Relaxed structures: amorphous Ge66Si19Nb15 oxide

A learned potential made each cell by melting and quenching, and DFT then relaxed it at 0 K.

A cell of the glass, with its volume free (Ge22Nb4O68Si7), relaxed in r2SCAN+rVV10:
101
Lattice="11.7897 0 0 0 11.7897 0 0 0 11.7897" pbc="T T T"
O 0.333 4.47 0.037
O 10.207 2.483 0.107
Ge 5.755 10.894 0.168
O 1.788 6.728 0.34
O 0.295 9.203 0.546
O 10.925 11.68 0.541
O 6.908 9.848 0.938
O 1.143 1.965 0.961
O 6.936 6.466 1.047
O 7.762 1.177 1.098
Ge 8.493 5.618 1.204
Si 5.3 6.326 1.311
O 5.241 0.263 1.378
Ge 8.96 2.354 1.481
Ge 1.098 3.689 1.452
Nb 8.251 8.621 1.56
Ge 11.254 10.314 1.591
O 2.686 4.23 1.753
O 4.776 7.78 1.822
O 8.47 3.99 1.865
O 9.266 6.955 1.977
O 9.651 9.764 1.997
Ge 6.524 0.891 2.37
O 5.031 5.165 2.375
O 11.621 3.764 2.673
O 9.866 1.623 2.758
O 6.267 2.504 2.935
O 2.412 9.094 2.95
O 0.254 10.724 3.091
Ge 3.792 8.04 3.247
Ge 3.486 4.783 3.293
O 7.406 8.508 3.266
O 6.912 11.661 3.725
Ge 10.844 2.675 3.783
O 3.287 6.507 3.884
Ge 1.266 9.697 4.108
O 1.97 4.378 4.236
O 4.721 9.159 4.233
O 4.285 3.541 4.326
Si 5.799 3.036 4.404
Ge 6.358 8.717 4.645
O 9.662 3.584 4.684
O 0.357 8.365 4.741
O 11.528 1.454 4.837
O 6.754 4.273 4.803
O 11.267 5.944 4.769
O 8.558 6.264 5.114
O 6.035 1.757 5.428
Ge 9.861 5.165 5.397
O 6.012 7.165 5.428
O 1.749 10.535 5.583
Nb 7.015 0.124 5.682
O 8.797 0.633 5.715
Ge 6.98 5.749 5.666
Si 0.21 7.076 5.678
O 6.931 9.975 5.705
Ge 1.883 4.699 5.91
Ge 10.495 0.79 6.093
O 1.559 6.405 6.288
O 0.458 3.74 6.351
O 11.08 10.991 6.449
O 10.977 7.398 6.917
Si 0.826 10.694 6.927
O 3.118 4.155 7.059
O 9.915 4.815 7.126
O 6.984 5.232 7.32
O 10.566 1.806 7.51
O 6.556 11.786 7.571
O 1.349 0.158 7.805
Nb 11.11 3.575 7.867
O 0.768 9.403 7.907
Ge 11.275 8.287 8.375
Ge 2.583 3.676 8.661
Si 6.861 5.921 8.768
O 0.901 4.068 8.902
O 5.383 6.681 8.94
O 9.85 9.124 8.932
O 4.451 10.309 8.859
Ge 6.148 10.801 8.948
O 2.746 1.968 9.019
O 8.159 6.835 9.062
O 7.072 9.332 9.083
Si 1.741 0.733 9.269
O 10.231 3.754 9.557
O 0.05 7.324 9.739
Ge 8.425 8.44 9.712
O 3.519 4.445 9.892
O 6.543 4.761 9.924
O 0.37 1.219 10.07
Ge 4.893 5.451 10.138
Si 3.47 10.126 10.142
O 2.597 8.766 10.165
O 2.425 11.383 10.18
O 6.361 11.656 10.481
Ge 10.55 4.201 11.161
Nb 1.178 7.992 11.163
O 8.664 8.358 11.432
O 9.322 5.368 11.472
O 4.297 10.057 11.53
Ge 11.689 1.306 11.745
O 4.589 6.117 11.679

A cell of the glass, with its volume free (Ge21Nb6O67Si5), relaxed in r2SCAN+rVV10:
99
Lattice="11.9275 0 0 0 11.9275 0 0 0 11.9275" pbc="T T T"
O 11.598 4.328 0.082
O 1.699 6.006 0.077
O 0.968 11.105 0.218
O 4.881 1.825 0.312
Ge 3.904 10.026 0.394
Ge 9.927 10.795 0.519
O 8.177 10.732 0.587
O 5.569 10.795 0.639
O 11.249 6.837 0.776
O 10.579 9.287 1.037
O 2.309 1.282 1.39
O 10.617 0.112 1.539
O 3.401 3.964 1.479
Ge 3.728 2.24 1.59
O 5.331 6.683 1.587
Nb 0.598 0.518 1.746
Si 11.229 8.061 1.83
O 3.177 10.018 1.953
O 7.891 8.291 2.092
Nb 7.159 10.401 2.182
O 0.83 8.37 2.32
O 6.638 2.883 2.642
O 8.383 5.313 2.664
O 6.591 0.184 2.816
O 0.153 2.091 2.756
O 9.317 2.668 2.789
O 5.698 9.336 2.818
Ge 1.8 9.652 2.959
O 0.917 11.153 3.047
O 4.389 1.695 3.101
Ge 5.411 7.604 3.073
O 10.345 7.571 3.085
Ge 8.017 3.723 3.331
Nb 8.463 7.089 3.322
O 8.71 10.465 3.265
Si 5.981 1.595 3.412
Ge 10.662 2.166 3.75
O 3.805 7.333 3.733
O 6.662 6.999 4.105
O 10.513 0.541 4.422
O 2.297 9.453 4.62
Ge 9.452 11.151 4.693
O 6.179 1.642 5.015
O 7.797 3.814 5.044
O 10.859 3.243 5.127
Ge 3.41 8.228 5.176
O 8.964 7.381 5.278
O 10.509 9.872 5.36
O 2.659 4.339 5.592
O 7.987 11.327 5.626
O 4.965 8.775 5.794
Ge 7.265 2.42 6.159
O 8.935 1.803 6.347
Nb 9.859 8.469 6.43
Si 10.268 2.697 6.547
O 2.6 7.38 6.454
O 11.376 1.65 7.128
Nb 2.311 4.326 7.26
O 8.606 9.422 7.293
Ge 7.632 11.048 7.326
O 6.775 0.983 7.463
O 6.955 3.602 7.484
Ge 5.537 8.719 7.452
O 9.874 3.92 7.56
O 0.659 5.219 7.588
O 11.021 7.547 7.62
O 2.106 2.475 7.816
O 6.083 10.325 7.784
O 6.727 7.513 7.907
Si 3.013 7.211 8.034
O 3.413 5.63 8.189
Ge 0.61 1.79 8.391
Ge 8.376 3.851 8.488
O 4.165 8.26 8.462
Ge 0.208 6.608 8.579
O 8.497 11.594 8.785
O 1.668 7.534 8.887
Ge 7.475 1.062 9.114
O 0.823 0.252 9.233
O 8.282 5.302 9.416
O 11.787 2.971 9.463
Nb 7.612 7.074 9.548
O 8.35 2.483 9.62
O 8.957 8.1 9.801
O 6.227 0.578 10.215
O 11.583 6.164 10.159
O 10.457 11.194 10.796
Ge 0.149 11.86 10.813
O 2.202 3.474 10.915
O 6.431 7.383 10.995
Ge 0.47 3.11 11.078
O 3.627 11.315 11.122
O 4.277 5.579 11.175
Ge 5.134 0.286 11.478
O 0.107 1.529 11.726
Si 0.095 5.885 11.705
O 3.905 8.425 11.654
Ge 2.921 4.754 11.911
Ge 4.969 7.04 11.859

A cell of the glass, with its volume free (Ge21Nb4O66Si7), relaxed in r2SCAN+rVV10:
98
Lattice="11.9365 0 0 0 11.9365 0 0 0 11.9365" pbc="T T T"
Ge 1.197 2.272 0.114
O 4.594 11.481 0.479
O 7.305 10.643 0.723
O 6.779 3.881 0.86
O 11.633 10.985 0.913
O 5.358 8.637 1.015
O 0.374 3.499 1.067
O 2.07 1.149 1.203
Si 8.334 11.829 1.151
O 5.242 5.98 1.295
Ge 5.668 10.33 1.252
O 4.183 2.952 1.475
O 7.415 1.161 1.618
Si 4.967 7.411 2.007
Nb 5.34 4.251 2.131
Ge 3.032 1.963 2.399
O 3.403 7.522 2.376
O 9.24 11.364 2.429
O 1.082 5.735 2.491
Ge 10.995 11.44 2.489
O 11.459 1.175 2.729
Ge 0.758 4.029 2.685
O 5.431 10.55 2.979
Ge 7.514 1.959 3.186
Ge 2.046 6.939 3.285
O 5.896 7.395 3.345
O 9.065 2.63 3.44
O 2.097 3.082 3.353
O 6.427 3.32 3.381
O 1.156 8.42 3.397
O 3.885 1.004 3.559
O 4.266 4.843 3.595
O 11.478 10.402 3.778
O 11.45 3.74 3.881
Ge 5.264 0.027 3.972
Ge 10.667 2.166 3.974
O 6.808 0.759 4.275
Si 0.727 9.552 4.438
O 1.959 10.609 4.849
O 2.49 6.307 4.859
Si 5.983 7.359 4.955
Si 3.788 5.342 5.072
O 10.627 1.072 5.31
O 7.525 7.126 5.387
O 5.416 8.79 5.447
O 5.002 6.258 5.631
O 4.688 11.418 5.563
O 0.29 8.809 5.808
O 3.378 4.125 6.038
O 7.064 4.602 6.245
O 9.823 5.489 6.245
O 8.33 2.047 6.33
O 2.792 1.301 6.5
O 5.468 2.245 6.464
Ge 8.151 5.955 6.518
Nb 2.555 11.387 6.453
Ge 5.211 10.035 6.578
Ge 3.833 2.699 6.915
O 11.079 2.925 6.933
Ge 6.996 2.997 6.889
Ge 9.937 1.484 6.953
O 9.969 11.635 7.287
O 3.652 10.141 7.401
O 1.061 10.907 7.447
Ge 10.664 4.5 7.478
Ge 0.288 9.278 7.481
O 6.602 10.169 7.56
O 0.085 5.417 8.105
O 7.984 6.703 8.107
O 10.591 9.163 8.079
O 3.596 3.019 8.567
O 1.119 8.206 8.561
O 7.142 3.163 8.661
Ge 9.954 10.676 8.735
O 7.207 0.71 8.782
O 9.617 1.733 8.769
O 9.508 4.437 8.811
Ge 6.955 10.973 9.076
Si 8.13 1.953 9.289
Nb 0.108 6.78 9.438
Ge 8.816 5.923 9.453
O 8.455 10.248 9.563
O 10.187 6.843 10.032
O 11.134 10.987 10
O 5.593 10.936 10.146
O 3.413 0.709 10.189
Ge 3.824 2.557 10.254
O 4.887 4.054 10.584
O 7.593 5.397 10.581
O 1.067 6.267 10.745
O 8.048 2.415 10.825
Si 4.774 0.201 10.922
O 5.445 1.723 10.953
Nb 6.682 3.768 10.973
O 2.351 3.111 11.062
O 11.903 1.425 11.165
Ge 11.008 11.9 11.471
O 9.306 0.239 11.834

A cell of the glass, with its volume free (Ge21Nb6O67Si5), relaxed in r2SCAN+rVV10:
99
Lattice="11.3245 0 0 0 11.3245 0 0 0 11.3245" pbc="T T T"
O 3.693 3.053 0.087
O 2.319 9.638 0.103
O 6.684 2.898 0.494
O 10.191 4.596 0.464
O 3.28 7.252 0.495
Ge 4.863 7.891 0.508
Nb 8.604 3.429 0.581
Ge 9.255 9.153 0.673
Nb 3.302 11.053 0.717
O 5.025 0.631 0.769
Nb 1.37 8.023 0.801
O 10.925 8.733 0.857
O 7.751 5.157 1.144
Si 6.211 5.509 1.142
O 2.001 0.988 1.21
Ge 2.519 2.66 1.344
O 4.783 9.441 1.415
O 10.59 0.41 1.469
O 1.018 6.297 1.458
O 5.966 7.068 1.589
O 1.103 3.526 1.695
Ge 0.025 4.902 1.706
O 9.052 2.606 2.057
O 5.315 4.599 2.196
O 8.491 9.045 2.267
O 1.761 8.778 2.587
O 7.901 0.539 2.807
O 3.518 2.532 2.782
Ge 9.663 0.871 2.9
O 3.564 10.977 2.921
Ge 4.668 9.604 3.216
O 10.75 5.187 3.336
Nb 4.785 3.735 3.738
O 10.479 7.827 3.804
Ge 9.331 9.144 3.844
O 10.464 2.017 3.923
O 5.495 1.742 3.985
O 10.06 10.718 3.955
Ge 6.793 0.547 4.122
O 6.005 10.271 4.094
Ge 2.118 8.236 4.188
O 3.917 8.332 4.156
O 1.625 1.27 4.25
O 3.314 4.806 4.312
Si 11.096 6.426 4.328
Nb 3.355 1.02 4.36
O 1.399 6.659 4.453
O 6.172 4.452 4.796
O 8.386 8.835 5.347
Ge 11.298 1.807 5.427
O 3.689 2.656 5.444
O 0.772 3.398 5.631
Ge 2.418 3.916 5.589
O 1.452 9.129 5.562
O 7.563 0.728 5.661
O 10.553 6.074 5.814
O 3.381 11.11 5.779
O 0.586 0.478 6.43
O 9.84 1.927 6.493
Ge 6.46 4.559 6.481
Ge 1.813 10.582 6.454
Si 8.737 0.799 6.794
O 8.112 5.04 6.773
Si 8.794 9.121 6.915
O 9.327 10.631 7.026
O 2.67 4.618 7.146
O 6.208 2.987 7.18
O 5.462 5.737 7.308
Si 10.731 6.701 7.287
O 9.988 8.129 7.368
O 0.974 6.811 7.635
O 7.586 8.899 8.051
O 8.038 1.133 8.23
O 2 10.437 8.19
O 2.046 2.089 8.425
Ge 8.443 5.218 8.476
O 10.078 5.756 8.489
Ge 6.971 2.407 8.65
Ge 2.603 3.708 8.656
O 3.438 6.763 9.019
O 4.28 4.111 9.125
O 7.239 6.372 9.136
Ge 1.812 0.512 9.243
Nb 5.003 5.819 9.167
Ge 1.68 6.453 9.186
O 7.87 3.816 9.389
O 5.661 1.764 9.574
O 1.583 4.739 9.65
Ge 7.332 8.109 9.596
O 0.272 0.461 10.048
O 5.617 8.143 10.171
O 3.238 0.447 10.253
O 0.932 7.495 10.295
O 9.325 2.046 10.721
O 9.09 10.541 10.918
O 5.488 5.482 10.995
O 8.391 8.007 10.952
Ge 10.196 0.591 11.093
Ge 5.253 2.132 11.239

A cell of the glass, with its volume free (Ge22Nb4O68Si7), relaxed in r2SCAN+rVV10:
101
Lattice="11.9404 0 0 0 11.9404 0 0 0 11.9404" pbc="T T T"
Si 8.304 3.55 0.051
Ge 3.15 4.647 0.239
O 11.6 5.405 0.287
Ge 7.653 6.689 0.348
O 0.036 1.989 0.43
Ge 1.726 1.77 0.665
O 6.994 3.019 0.878
O 4.783 1.205 1.023
O 6.025 6.806 1.049
O 1.332 7.395 0.972
Ge 5.361 8.461 1.048
O 9.556 3.411 1.054
O 2.063 3.497 1.066
Nb 11.417 3.724 1.203
O 3.662 5.977 1.22
Ge 2.215 8.85 1.296
O 8.688 7.535 1.458
O 2.274 0.529 1.669
O 6.648 9.328 1.884
O 3.858 8.634 1.958
O 1.147 9.564 2.434
Ge 6.641 3.557 2.525
O 4.969 4.059 2.582
Nb 3.996 0.558 2.848
Ge 4.335 5.677 2.822
O 9.769 9.837 2.83
O 11.735 3.831 2.873
Nb 8.193 8.811 2.895
O 7.595 4.961 3.011
O 8.902 0.329 3.125
O 5.834 11.908 3.164
O 11.652 11.687 3.394
O 2.81 5.852 3.648
Si 10.099 11.256 3.633
O 3.856 1.991 3.743
O 7.094 2.424 3.727
Ge 1.18 10.739 3.721
Ge 7.281 0.703 3.813
O 5.453 6.622 3.819
O 2.803 11.335 3.889
O 8.243 7.355 4.117
Ge 7.084 6.079 4.269
O 7.581 9.811 4.464
O 0.832 9.902 5.249
O 9.926 11.011 5.241
Ge 2.597 6.246 5.312
O 7.41 0.392 5.539
O 0.932 5.83 5.651
O 2.91 7.92 5.705
Ge 8.253 10.812 5.744
O 7.035 5.578 5.939
O 3.655 5.199 6.228
Ge 1.961 9.233 6.382
O 5.223 2.905 6.93
O 3.148 10.399 6.897
Si 0.502 5.507 7.164
O 0.396 3.9 7.444
O 8.159 10.301 7.38
O 10.995 6.177 7.486
O 5.009 0.136 7.625
Nb 4.405 4.218 7.645
Ge 7.259 5.851 7.651
O 1.11 8.718 7.841
O 1.655 6.16 8.141
Si 3.594 11.403 8.052
O 7.457 1.708 8.206
O 10.213 2.445 8.198
O 8.576 4.838 8.233
O 7.707 7.474 8.192
O 2.469 0.631 8.256
O 5.763 5.352 8.4
Si 11.546 3.213 8.686
Ge 6.124 0.741 8.803
O 3.094 3.431 8.826
Ge 10.035 5.608 8.84
Si 1.587 7.595 8.922
Ge 8.384 10.813 9.037
Ge 8.915 1.819 9.172
Ge 2.286 1.986 9.301
O 9.478 0.17 9.461
O 0.586 2.234 9.505
O 3.052 7.994 9.531
O 3.801 10.73 9.516
Si 8.392 7.861 9.637
O 11.024 4.418 9.671
O 6.813 11.303 9.657
O 8.956 9.363 9.752
O 9.681 6.904 9.911
O 5.254 1.725 9.959
O 0.506 7.444 10.138
Ge 3.564 9.351 10.529
O 8.527 2.69 10.64
O 7.355 7.612 10.837
O 2.766 1.638 11.034
O 2.165 5.404 10.953
O 5.065 9.028 11.355
Ge 4.596 2.048 11.517
O 4.507 3.795 11.487
Ge 0.856 6.452 11.544
O 8.073 5.122 11.658
O 2.354 9.765 11.729

A cell of the glass, with its volume free (Ge21Nb6O69Si6), relaxed in r2SCAN+rVV10:
102
Lattice="11.7301 0 0 0 11.7301 0 0 0 11.7301" pbc="T T T"
O 11.163 8.008 0.204
Nb 6.336 1.979 0.342
O 5.32 3.6 0.28
O 7.766 4.969 0.285
Ge 10.329 9.563 0.263
Ge 3.791 4.33 0.587
O 8.648 9.509 0.724
O 3.848 6.068 0.991
O 1.998 8.074 0.982
Ge 10.673 3.737 1.092
O 0.602 4.222 1.082
Si 7.58 8.335 1.156
O 4.761 1.141 1.308
O 11.217 10.579 1.363
O 7.51 2.068 1.76
Ge 8.311 5.447 1.846
O 8.465 7.166 1.831
O 10.375 2.193 1.881
Si 2.918 7.085 1.877
O 3.063 3.613 2.024
O 9.895 4.844 2.227
O 6.504 8.748 2.294
Ge 1.598 4.468 2.5
Ge 8.925 1.756 2.749
O 3.776 8.186 2.685
O 1.947 6.159 2.809
O 9.173 0.058 2.94
Ge 4.561 0.797 2.972
O 7.201 4.757 3.01
Ge 10.781 11.099 2.98
Ge 5.342 8.03 3.403
O 5.814 11.391 3.425
O 0.247 0.532 3.484
O 3.069 0.198 3.687
O 5.032 2.266 3.811
O 0.859 3.79 3.889
O 5.31 6.382 3.974
O 10.606 9.768 4.104
O 8.455 2.451 4.288
Ge 7.693 4.001 4.509
Ge 1.597 0.488 4.584
O 8.82 7.886 4.941
O 5.466 8.984 4.861
Ge 6.236 10.546 4.879
O 7.956 10.579 4.998
O 8.815 5.046 5.339
Ge 9.309 9.529 5.257
Ge 4.708 2.878 5.376
O 3.676 4.284 5.404
O 6.23 3.887 5.549
O 1.266 10.77 5.549
O 1.64 1.898 5.604
Nb 0.779 3.665 5.792
Nb 4.956 5.792 5.801
O 10.755 3.167 5.865
O 0.976 5.597 6.009
Ge 8.371 6.592 6.02
O 3.52 6.978 6.056
O 6.655 6.586 6.223
O 5.783 11.239 6.415
O 4.184 1.804 6.631
O 9.587 1.015 6.842
Ge 2.001 6.703 6.896
O 9.811 9.944 6.899
Ge 1.691 10.117 7.089
O 1.525 8.376 7.187
Ge 4.524 0.242 7.344
O 9.341 6.809 7.42
O 4.908 5.243 7.657
O 3.151 10.91 7.651
Nb 10.576 2.593 7.806
O 0.575 3.308 7.781
Nb 9.764 11.462 8.106
O 2.112 5.741 8.341
O 0.348 10.438 8.263
O 9.306 3.613 8.595
O 6.219 7.272 8.749
O 5.259 0.685 8.864
Si 9.529 7.301 8.939
O 8.104 11.566 8.925
O 10.839 1.072 8.966
Si 5.531 5.829 9.024
O 11.024 7.961 8.98
O 8.563 8.564 9.368
Si 11.707 9.35 9.439
O 6.701 4.851 9.537
O 5.982 9.821 9.549
Ge 6.496 11.471 9.657
O 9.237 6.065 9.914
Ge 6.894 8.382 9.868
Ge 2.633 5.627 9.985
O 4.302 6.185 10.041
Nb 8.385 4.321 10.33
O 10.59 10.205 10.325
O 1.264 9.013 10.352
O 7.478 2.588 10.687
O 2.812 4.108 10.85
O 1.325 6.408 10.845
O 10.032 3.712 11.224
O 6.512 0.22 11.307
Si 1.009 7.847 11.483
O 6.779 7.897 11.541
